Relaxed structures from a DFT study of these cases:
- the reaction Co(tfac)* + Htfac(g) → Co(tfac)2* + 0.5 H2(g) (tfac = trifluoroacetylacetonate) at the added Co atom (originally bonded to 3 Co) on Co(0001) with an adatom
- the reaction Co(tfac)2* → Co(tfac)2(g) (tfac = trifluoroacetylacetonate) at the added Co atom (originally bonded to 3 Co) on Co(0001) with an adatom
- the reaction Co* + 2 Htfac(g) → Co(tfac)2(g) + H2(g) (tfac = trifluoroacetylacetonate) at the added Co atom (originally bonded to 3 Co) on Co(0001) with an adatom
- the etch reaction Co(s) + 2 Htfac(g) → Co(tfac)2(g) + H2(g) (tfac = trifluoroacetylacetonate) of bulk Co (P63/mmc)
- the added Co atom (originally bonded to 3 Co) carrying 1 tfac (tfac = trifluoroacetylacetonate) on Co(0001) with an adatom
- the added Co atom (originally bonded to 3 Co) carrying 2 tfac (tfac = trifluoroacetylacetonate) on Co(0001) with an adatom

They can include metastable forms and reference structures, such as a clean host or a free molecule. Learned potentials proposed many of the starting structures, and made any amorphous part.

A slab (C10Co76F6H8O4, net moment 132.8 μB), relaxed in r2SCAN+rVV10 with the first 25 atoms held:
104
Lattice="12.3167 0 0 6.1583 10.6666 0 0 0 25" pbc="T T F"
Co 0 0 6
Co 2.463 0 6
Co 4.927 0 6
Co 7.39 0 6
Co 9.853 0 6
Co 1.232 2.133 6
Co 3.695 2.133 6
Co 6.158 2.133 6
Co 8.622 2.133 6
Co 11.085 2.133 6
Co 2.463 4.267 6
Co 4.927 4.267 6
Co 7.39 4.267 6
Co 9.853 4.267 6
Co 12.317 4.267 6
Co 3.695 6.4 6
Co 6.158 6.4 6
Co 8.622 6.4 6
Co 11.085 6.4 6
Co 13.548 6.4 6
Co 4.927 8.533 6
Co 7.39 8.533 6
Co 9.853 8.533 6
Co 12.317 8.533 6
Co 14.78 8.533 6
Co 2.422 1.41 7.938
Co 4.902 1.418 7.937
Co 7.377 1.428 7.929
Co 9.845 1.427 7.918
Co 12.277 1.426 7.932
Co 3.696 3.513 7.929
Co 6.145 3.534 7.935
Co 4.936 5.668 7.941
Co 7.375 5.664 7.945
Co 9.852 5.669 7.891
Co 12.375 5.693 7.919
Co 14.793 5.684 7.933
Co 13.536 7.821 7.904
Co 15.984 7.808 7.938
Co 8.626 7.863 7.943
Co 12.302 9.954 7.933
Co 17.214 9.96 7.917
Co 8.612 3.566 7.983
Co 11.086 3.604 7.997
Co 13.551 3.557 7.959
Co 6.151 7.799 7.976
Co 11.086 7.847 7.985
Co 7.341 9.932 7.951
Co 9.816 9.944 7.962
Co 14.752 9.967 7.956
Co 11.101 6.317 9.797
Co 8.621 6.498 9.813
Co 4.955 0.027 9.862
Co 7.425 0.019 9.864
Co 3.647 2.129 9.911
Co 6.126 2.139 9.877
Co 8.626 2.1 9.893
Co 11.077 2.143 9.881
Co 13.51 2.138 9.903
Co 4.859 4.256 9.882
Co 14.771 4.29 9.899
Co 3.741 6.403 9.893
Co 4.97 8.515 9.905
Co 14.878 8.584 9.946
Co 6.222 10.641 9.93
Co 8.657 10.657 9.901
Co 16.086 10.653 9.9
Co 13.656 6.468 10.01
Co 12.423 8.567 10.006
Co 7.27 4.242 10.068
Co 9.721 4.247 10.068
Co 12.278 4.248 10.076
Co 6.123 6.346 10.132
Co 7.441 8.536 10.072
Co 9.997 8.592 10.158
O 11.85 5.539 11.665
O 8.028 7.29 11.675
Co 9.944 6.41 11.812
C 7.89 4.289 11.948
C 13.035 6.201 11.863
C 13.06 7.661 11.877
O 9.209 4.643 12.009
C 6.771 5.24 11.959
C 6.85 6.683 12.003
C 11.936 8.577 12.009
O 10.641 8.183 12.072
H 13.979 8.072 12.292
H 5.872 4.842 12.421
H 11.44 10.607 12.514
F 8.542 2.093 12.594
H 13.179 10.247 12.616
F 14.038 4.223 12.739
H 5.939 8.482 12.726
F 6.433 2.577 12.785
C 12.177 9.847 12.784
C 7.676 3.093 12.863
C 13.868 5.538 12.943
C 6.02 7.43 13.007
F 15.094 6.093 13.052
H 5.022 7.004 13.087
H 12.057 9.633 13.854
H 6.508 7.371 13.987
F 7.875 3.438 14.149
F 13.27 5.671 14.146

A slab (C10Co76F6H8O4, net moment 133.1 μB), relaxed in r2SCAN+rVV10 with the first 25 atoms held:
104
Lattice="12.3167 0 0 6.1583 10.6666 0 0 0 25" pbc="T T F"
Co 0 0 6
Co 2.463 0 6
Co 4.927 0 6
Co 7.39 0 6
Co 9.853 0 6
Co 1.232 2.133 6
Co 3.695 2.133 6
Co 6.158 2.133 6
Co 8.622 2.133 6
Co 11.085 2.133 6
Co 2.463 4.267 6
Co 4.927 4.267 6
Co 7.39 4.267 6
Co 9.853 4.267 6
Co 12.317 4.267 6
Co 3.695 6.4 6
Co 6.158 6.4 6
Co 8.622 6.4 6
Co 11.085 6.4 6
Co 13.548 6.4 6
Co 4.927 8.533 6
Co 7.39 8.533 6
Co 9.853 8.533 6
Co 12.317 8.533 6
Co 14.78 8.533 6
Co 2.411 1.389 7.932
Co 4.881 1.43 7.933
Co 7.357 1.447 7.941
Co 6.123 3.55 7.931
Co 8.592 3.557 7.938
Co 13.527 3.553 7.923
Co 4.918 5.671 7.916
Co 9.833 5.704 7.901
Co 14.775 5.672 7.95
Co 6.148 7.803 7.913
Co 13.544 7.819 7.906
Co 11.112 7.881 7.936
Co 7.358 9.913 7.94
Co 17.218 9.934 7.915
Co 12.312 9.972 7.929
Co 14.747 9.952 7.937
Co 9.823 1.433 7.963
Co 12.257 1.395 7.959
Co 3.663 3.517 7.95
Co 11.126 3.543 7.968
Co 7.395 5.675 7.982
Co 12.347 5.694 7.971
Co 8.661 7.799 7.979
Co 16.006 7.778 7.967
Co 9.843 9.954 7.956
Co 9.912 4.201 9.82
Co 11.043 6.426 9.796
Co 7.411 0.026 9.89
Co 0.049 0.078 9.938
Co 9.889 0.06 9.903
Co 3.681 2.087 9.899
Co 6.115 2.083 9.901
Co 13.539 2.187 9.869
Co 2.503 4.288 9.898
Co 4.916 4.254 9.858
Co 3.743 6.423 9.904
Co 6.131 6.428 9.866
Co 7.41 8.512 9.881
Co 4.977 8.613 9.906
Co 14.899 8.609 9.932
Co 8.628 10.628 9.912
Co 11.109 10.63 9.894
Co 7.305 4.18 10.03
Co 13.668 6.497 10.027
Co 12.443 8.583 10.038
Co 8.562 2.108 10.109
Co 11.109 2.189 10.148
Co 12.404 4.355 10.126
Co 8.54 6.294 10.087
Co 9.821 8.495 10.055
O 10.704 7.451 11.625
O 10.273 3.286 11.739
Co 10.48 5.366 11.819
C 9.115 2.585 11.949
C 7.833 3.282 11.932
C 13.351 6.052 11.924
C 13.105 7.5 11.904
C 11.824 8.168 11.935
C 7.594 4.715 12.001
O 12.372 5.099 12.02
O 8.586 5.644 12.003
H 7.019 2.702 12.36
H 13.904 8.081 12.362
H 6.092 6.18 12.475
F 2.593 4.389 12.612
H 10.743 9.887 12.619
H 5.542 4.5 12.661
C 6.392 5.174 12.783
F 15.566 6.454 12.756
F 10.353 0.782 12.889
C 14.488 5.647 12.85
C 11.601 9.281 12.917
H 12.48 9.918 12.996
C 9.28 1.565 13.058
F 8.202 0.763 13.179
H 6.659 5.219 13.846
H 11.389 8.849 13.903
F 14.088 5.684 14.135
F 9.436 2.19 14.246

A slab (C10Co76F6H8O4, net moment 132.9 μB), relaxed in r2SCAN+rVV10 with the first 25 atoms held:
104
Lattice="12.3167 0 0 6.1583 10.6666 0 0 0 25" pbc="T T F"
Co 0 0 6
Co 2.463 0 6
Co 4.927 0 6
Co 7.39 0 6
Co 9.853 0 6
Co 1.232 2.133 6
Co 3.695 2.133 6
Co 6.158 2.133 6
Co 8.622 2.133 6
Co 11.085 2.133 6
Co 2.463 4.267 6
Co 4.927 4.267 6
Co 7.39 4.267 6
Co 9.853 4.267 6
Co 12.317 4.267 6
Co 3.695 6.4 6
Co 6.158 6.4 6
Co 8.622 6.4 6
Co 11.085 6.4 6
Co 13.548 6.4 6
Co 4.927 8.533 6
Co 7.39 8.533 6
Co 9.853 8.533 6
Co 12.317 8.533 6
Co 14.78 8.533 6
Co 2.421 1.395 7.949
Co 4.889 1.426 7.939
Co 7.368 1.436 7.926
Co 9.842 1.433 7.92
Co 12.287 1.396 7.935
Co 3.69 3.524 7.933
Co 7.365 5.681 7.933
Co 9.863 5.66 7.897
Co 12.375 5.686 7.933
Co 14.794 5.68 7.937
Co 6.148 7.826 7.932
Co 8.635 7.843 7.94
Co 13.543 7.824 7.908
Co 7.347 9.958 7.926
Co 12.301 9.963 7.928
Co 17.223 9.96 7.942
Co 6.134 3.536 7.957
Co 8.6 3.578 7.994
Co 11.091 3.596 7.987
Co 13.55 3.551 7.953
Co 4.937 5.677 7.958
Co 11.089 7.839 7.977
Co 15.988 7.798 7.955
Co 9.84 9.931 7.97
Co 14.754 9.967 7.953
Co 11.091 6.343 9.804
Co 8.625 6.435 9.788
Co 4.939 0.002 9.876
Co 7.415 0.007 9.855
Co 3.657 2.115 9.907
Co 6.137 2.125 9.886
Co 8.629 2.086 9.878
Co 11.099 2.125 9.874
Co 13.522 2.148 9.91
Co 4.865 4.248 9.882
Co 14.769 4.293 9.902
Co 3.753 6.389 9.917
Co 4.975 8.512 9.923
Co 7.427 8.535 9.9
Co 8.654 10.634 9.908
Co 16.082 10.639 9.909
Co 6.196 6.379 10.041
Co 13.657 6.469 10.021
Co 12.4 8.578 9.997
Co 14.874 8.577 9.964
Co 6.22 10.648 9.957
Co 9.75 4.228 10.074
Co 7.277 4.258 10.109
Co 12.276 4.253 10.061
Co 9.877 8.493 10.25
O 11.795 5.561 11.628
C 12.989 6.202 11.859
Co 9.856 6.345 11.86
C 13.033 7.661 11.865
C 7.919 4.139 11.964
O 9.236 4.488 12.003
C 6.832 5.141 12.028
C 11.904 8.574 11.985
O 10.617 8.153 12.05
H 5.88 4.715 12.338
H 13.946 8.067 12.298
H 11.39 10.598 12.502
F 8.562 1.931 12.575
C 7.062 6.438 12.642
H 13.128 10.242 12.63
O 8.181 7.001 12.697
F 6.454 2.423 12.765
F 13.942 4.212 12.762
C 12.126 9.837 12.778
C 7.7 2.93 12.857
C 13.764 5.525 12.971
H 4.963 6.794 12.969
F 14.981 6.076 13.153
C 5.928 7.074 13.387
H 6.044 8.157 13.379
H 11.985 9.612 13.842
F 7.894 3.254 14.149
F 13.1 5.647 14.14
H 5.966 6.732 14.427

A molecule (C10CoF6H8O4, net moment 3 μB), relaxed in r2SCAN+rVV10:
29
C10CoF6H8O4
Co -0.005 0.009 -0.007
O 1.635 -0.968 0.14
C 2.534 -0.874 -0.752
C 3.758 -1.742 -0.436
F 4.724 -1.644 -1.363
F 4.288 -1.388 0.743
F 3.402 -3.032 -0.355
C 2.528 -0.116 -1.913
C 1.464 0.716 -2.317
C 1.575 1.49 -3.594
O 0.381 0.872 -1.67
H 3.397 -0.168 -2.549
H 2.513 1.308 -4.113
H 1.481 2.555 -3.373
H 0.739 1.227 -4.245
O -0.428 1.154 1.468
C -1.516 1.018 2.109
C -1.646 2.03 3.254
F -2.79 1.899 3.944
F -1.603 3.282 2.774
F -0.632 1.888 4.118
C -2.54 0.108 1.897
C -2.545 -0.864 0.875
C -3.715 -1.788 0.74
O -1.612 -1.026 0.026
H -3.392 0.149 2.557
H -4.17 -1.644 -0.242
H -4.463 -1.631 1.512
H -3.36 -2.82 0.775

A molecule (C10CoF6H8O4, net moment 1 μB), relaxed in r2SCAN+rVV10:
29
C10CoF6H8O4
Co -0.003 -0.002 0.001
O 0.924 0.014 1.593
C 1.832 -0.816 1.915
C 2.407 -0.536 3.302
F 2.925 0.699 3.358
F 1.447 -0.618 4.235
F 3.377 -1.401 3.639
C 2.317 -1.87 1.164
C 1.844 -2.112 -0.133
C 2.422 -3.214 -0.964
O 0.927 -1.43 -0.696
H 3.097 -2.494 1.571
H 2.856 -2.789 -1.871
H 1.621 -3.884 -1.28
H 3.182 -3.777 -0.427
O -0.931 -0.02 -1.589
C -1.836 0.812 -1.913
C -2.415 0.529 -3.298
F -1.454 0.584 -4.231
F -2.955 -0.698 -3.34
F -3.37 1.406 -3.644
C -2.317 1.87 -1.165
C -1.842 2.113 0.132
C -2.413 3.223 0.958
O -0.929 1.429 0.697
H -3.094 2.496 -1.573
H -1.611 3.905 1.246
H -2.822 2.809 1.881
H -3.187 3.772 0.429
